Relaxed structures: Au3In with Pd on 5 of 18 Au sites and Sn on 1 of 6 In sites

The cell and atoms relaxed within their starting symmetry. The learned potential PET-MAD chose the sites of any additives.

The crystal (Au13In5Pd5Sn), relaxed in r2SCAN:
24
Lattice="6.9612 0.0421 -0.1264 3.2266 6.8637 -0.0073 0.4366 1.5306 8.9054" pbc="T T T"
Au 4.476 4.995 0.231
Au 2.262 3.143 0.499
In 6.339 2.839 0.886
Au 4.087 0.996 1.196
Pd 1.214 0.695 1.644
In 9.303 5.686 1.871
Au 6.313 5.421 2.375
Pd 4.197 3.498 2.781
Au 8.213 3.273 3.06
Au 5.994 1.318 3.364
In 3.035 1.138 3.885
Au 4.131 6.059 4.174
Au 8.106 5.799 4.596
Sn 6.01 3.766 4.958
Au 3 3.654 5.428
Pd 0.867 1.697 5.681
Pd 4.844 1.514 6.052
Au 5.921 6.474 6.396
In 2.959 6.247 6.855
Pd 7.768 4.335 7.102
Au 4.873 4.031 7.6
In 2.618 2.161 7.858
Au 6.738 1.89 8.234
Au 7.772 6.88 8.549
